Relaxed crystal structures

CsRbO (Pnma), relaxed in r2SCAN:
{"group": "Pnma", "cell": {"a": 13.547, "b": 4.226, "c": 6.672}, "sites": [["Cs", "4c", 0.0518, 0.25, 0.2178], ["Rb", "4c", 0.2033, 0.25, 0.7624], ["O", "4c", 0.8654, 0.25, 0.0088]]}

CsRbO (Pnma), relaxed in r2SCAN:
{"group": "Pnma", "cell": {"a": 10.661, "b": 4.448, "c": 7.3}, "sites": [["Rb", "4c", 0.1116, 0.25, 0.1022], ["Cs", "4c", 0.1304, 0.25, 0.6203], ["O", "4c", 0.8359, 0.25, 0.1331]]}

CsRbO (F-43m), relaxed in r2SCAN:
{"group": "F-43m", "cell": {"a": 11.724}, "sites": [["Cs", "16e", 0.3833, 0.3833, 0.3833], ["Rb", "16e", 0.8581, 0.8581, 0.8581], ["O", "16e", 0.6251, 0.6251, 0.6251]]}
